Relaxed structures: Pm-3m KMgH3(110) on Fd-3m Si(110)

3 cells of KMgH3(110) on 3 of Si(110), with [1-11] along [1-1-2]; the film is strained by −3.4% and −3.4% in the plane and +1.0% along its normal. The learned potential PET-MAD placed the film on the substrate, for up to three pairs of terminations. DFT then relaxed up to 6 Å on each side of the interface, with the rest of the substrate held and the rest of the film rigid, and the same atoms of each slab alone.

The interface (69 H, 21 K, 21 Mg and 72 Si atoms), relaxed in r2SCAN+rVV10:
183
Lattice="3.8403 5.431 0 -7.6806 5.431 0 0 0 57.6" pbc="T T F"
H 0.008 2.223 7.135
H -5.749 4.58 7.135
H -1.909 4.58 7.135
H 1.932 4.58 7.135
H -3.832 7.654 7.135
H 0.008 7.654 7.135
Si 0.008 1.355 8.352
Si -5.753 5.451 8.351
Si -1.913 5.451 8.351
Si 1.927 5.451 8.351
Si -3.832 6.786 8.352
Si 0.008 6.786 8.352
Si -5.754 4.077 10.25
Si -1.914 4.077 10.25
Si 1.927 4.077 10.25
Si -3.835 2.723 10.251
Si 0.006 2.723 10.251
Si -3.835 8.154 10.251
Si 0.004 1.359 12.164
Si -5.758 5.435 12.165
Si -1.918 5.435 12.165
Si 1.922 5.435 12.165
Si -3.836 6.79 12.164
Si 0.004 6.79 12.164
Si -3.84 2.716 14.078
Si 0 2.716 14.078
Si -5.76 4.073 14.078
Si -1.92 4.073 14.078
Si 1.92 4.073 14.078
Si -3.84 8.146 14.078
Si 0 1.358 15.998
Si -5.76 5.431 15.998
Si -1.92 5.431 15.998
Si 1.92 5.431 15.998
Si -3.84 6.789 15.998
Si 0 6.789 15.998
Si -3.84 2.716 17.919
Si 0 2.716 17.919
Si -5.76 4.073 17.919
Si -1.92 4.073 17.919
Si 1.92 4.073 17.919
Si -3.84 8.146 17.919
Si 0 1.358 19.839
Si -5.76 5.431 19.839
Si -1.92 5.431 19.839
Si 1.92 5.431 19.839
Si -3.84 6.789 19.839
Si 0 6.789 19.839
Si -3.84 2.716 21.759
Si 0 2.716 21.759
Si -5.76 4.073 21.759
Si -1.92 4.073 21.759
Si 1.92 4.073 21.759
Si -3.84 8.146 21.759
Si 0 1.358 23.679
Si -5.76 5.431 23.679
Si -1.92 5.431 23.679
Si 1.92 5.431 23.679
Si -3.84 6.789 23.679
Si 0 6.789 23.679
Si -3.848 2.727 25.563
Si -0.016 2.714 25.618
Si 1.93 4.035 25.56
Si -5.765 4.078 25.583
Si -1.931 4.091 25.641
Si -3.823 8.116 25.647
Si 1.92 5.426 27.422
Si -0.017 6.738 27.414
Si -5.757 5.491 27.456
Si -0.012 1.376 27.562
Si -1.935 5.38 27.642
Si -3.823 6.811 27.646
Si -3.811 2.739 29.238
Si -1.968 9.416 29.222
Si 1.839 4.023 29.272
Si -0.012 2.545 29.617
Si -3.896 8.138 29.64
Si -1.873 4.068 29.65
H -0.219 7.135 30.311
H 1.757 5.107 30.351
H -5.718 4.824 30.472
Mg 0.038 1.355 32.126
K -4.371 5.83 32.097
Mg -2.63 8.53 32.105
Mg -1.284 4.94 32.188
K -3.066 2.265 32.347
H -1.83 6.791 32.276
H -3.292 10.35 32.251
K 1.93 3.934 32.404
H -0.596 3.173 32.551
H -5.082 3.625 33.471
H 0.061 5.447 33.548
H -6.318 7.135 33.543
H -2.573 4.538 33.602
H 2.567 6.274 33.551
H -3.821 8.062 33.603
H 1.932 4.012 35.038
Mg -3.831 4.052 35.019
H -4.466 5.83 35.047
Mg 1.302 5.844 35.032
K -1.898 6.762 34.998
Mg -5.093 7.615 35.037
H 0.662 7.667 35.024
K -3.183 10.358 34.975
K -0.62 3.129 35.059
H -2.544 4.484 36.441
H 0.016 5.391 36.433
H 2.58 6.29 36.434
H -6.389 7.184 36.432
H -3.824 8.095 36.444
H -1.274 9.003 36.416
Mg 0.016 1.311 37.861
H -0.624 3.122 37.861
K 1.937 4.027 37.861
Mg -1.264 4.932 37.861
K -4.464 5.837 37.861
H -1.904 6.742 37.861
K 0.657 7.647 37.861
Mg -2.544 8.553 37.861
H -3.184 10.363 37.861
H -2.544 4.479 39.279
H 0.017 5.385 39.279
H 2.577 6.29 39.279
H -6.384 7.195 39.279
H -3.824 8.1 39.279
H -1.264 9.005 39.279
K -0.624 3.122 40.698
Mg -3.824 4.027 40.698
H 1.937 4.027 40.698
H -4.464 5.837 40.698
Mg 1.297 5.837 40.698
K -1.904 6.742 40.698
Mg -5.104 7.647 40.698
H 0.657 7.647 40.698
K -3.184 10.363 40.698
H -2.544 4.479 42.116
H 0.017 5.385 42.116
H 2.577 6.29 42.116
H -6.384 7.195 42.116
H -3.824 8.1 42.116
H -1.264 9.005 42.116
Mg 0.016 1.311 43.535
H -0.624 3.122 43.535
K 1.937 4.027 43.535
Mg -1.264 4.932 43.535
K -4.464 5.837 43.535
H -1.904 6.742 43.535
K 0.657 7.647 43.535
Mg -2.544 8.553 43.535
H -3.184 10.363 43.535
H -2.544 4.479 44.953
H 0.017 5.385 44.953
H 2.577 6.29 44.953
H -6.384 7.195 44.953
H -3.824 8.1 44.953
H -1.264 9.005 44.953
K -0.645 3.113 46.345
K -1.925 6.734 46.345
K -3.205 10.354 46.345
Mg -3.829 4.023 46.385
H 1.938 4.026 46.35
H -4.463 5.836 46.35
Mg 1.292 5.833 46.385
Mg -5.109 7.643 46.385
H 0.657 7.646 46.35
H -0.021 5.372 47.686
H -6.422 7.182 47.686
H -1.301 8.992 47.686
H -2.623 4.451 47.868
H 2.498 6.261 47.868
H -3.903 8.072 47.868
Mg 0.098 1.338 49.084
H -0.802 3.057 49.097
Mg -1.182 4.959 49.084
H -2.082 6.677 49.097
Mg -2.462 8.579 49.084
H -3.362 10.298 49.097
K 1.861 3.998 49.471
K -4.539 5.808 49.471
K 0.581 7.618 49.471
H 1.183 1.719 50.484
H -0.097 5.339 50.484
H -1.377 8.96 50.484

The strained slab of Pm-3m KMgH3(110) alone (63 H, 21 K and 21 Mg atoms), relaxed in r2SCAN+rVV10:
105
Lattice="3.8403 5.431 0 -7.6806 5.431 0 0 0 33.6" pbc="T T F"
H 1.194 1.718 7.02
H -0.086 5.338 7.02
H -1.366 8.959 7.02
K 1.852 3.987 8.024
K -4.548 5.798 8.024
K 0.572 7.608 8.024
Mg 0.097 1.331 8.412
H -0.804 3.049 8.361
Mg -1.183 4.951 8.412
H -2.084 6.669 8.361
Mg -2.463 8.572 8.412
H -3.364 10.29 8.361
H -2.639 4.437 9.596
H 2.482 6.247 9.596
H -3.919 8.058 9.596
H -0.031 5.36 9.813
H -6.431 7.17 9.813
H -1.311 8.98 9.813
Mg -3.838 4.013 11.112
H 1.926 4.015 11.129
H -4.474 5.825 11.129
Mg 1.282 5.823 11.112
Mg -5.118 7.634 11.112
H 0.646 7.635 11.129
K -0.654 3.103 11.153
K -1.934 6.724 11.153
K -3.214 10.344 11.153
H -2.544 4.471 12.521
H 2.576 6.282 12.521
H -3.825 8.092 12.521
H 0.014 5.375 12.554
H -6.387 7.186 12.554
H -1.266 8.996 12.554
Mg 0.012 1.302 13.957
H -0.628 3.112 13.957
K 1.932 4.017 13.957
Mg -1.268 4.923 13.957
K -4.468 5.828 13.957
H -1.908 6.733 13.957
K 0.652 7.638 13.957
Mg -2.548 8.543 13.957
H -3.188 10.353 13.957
H -2.548 4.47 15.375
H 0.012 5.375 15.375
H 2.572 6.28 15.375
H -6.388 7.185 15.375
H -3.828 8.091 15.375
H -1.268 8.996 15.375
K -0.628 3.112 16.794
Mg -3.828 4.017 16.794
H 1.932 4.017 16.794
H -4.468 5.828 16.794
Mg 1.292 5.828 16.794
K -1.908 6.733 16.794
Mg -5.108 7.638 16.794
H 0.652 7.638 16.794
K -3.188 10.353 16.794
H -2.548 4.47 18.212
H 0.012 5.375 18.212
H 2.572 6.28 18.212
H -6.388 7.185 18.212
H -3.828 8.091 18.212
H -1.268 8.996 18.212
Mg 0.012 1.302 19.631
H -0.628 3.112 19.631
K 1.932 4.017 19.631
Mg -1.268 4.923 19.631
K -4.468 5.828 19.631
H -1.908 6.733 19.631
K 0.652 7.638 19.631
Mg -2.548 8.543 19.631
H -3.188 10.353 19.631
H -2.548 4.47 21.049
H 0.012 5.375 21.049
H 2.572 6.28 21.049
H -6.388 7.185 21.049
H -3.828 8.091 21.049
H -1.268 8.996 21.049
K -0.649 3.104 22.441
H 1.933 4.016 22.446
H -4.467 5.827 22.446
K -1.929 6.724 22.441
H 0.653 7.637 22.446
K -3.209 10.345 22.441
Mg -3.833 4.013 22.481
Mg 1.287 5.824 22.481
Mg -5.113 7.634 22.481
H -0.026 5.362 23.782
H -6.426 7.172 23.782
H -1.306 8.983 23.782
H -2.627 4.442 23.964
H 2.493 6.252 23.964
H -3.907 8.062 23.964
Mg 0.094 1.329 25.18
H -0.806 3.047 25.193
Mg -1.186 4.949 25.18
H -2.086 6.668 25.193
Mg -2.466 8.57 25.18
H -3.366 10.289 25.193
K 1.857 3.988 25.567
K -4.543 5.799 25.567
K 0.577 7.609 25.567
H 1.179 1.709 26.58
H -0.101 5.33 26.58
H -1.381 8.951 26.58
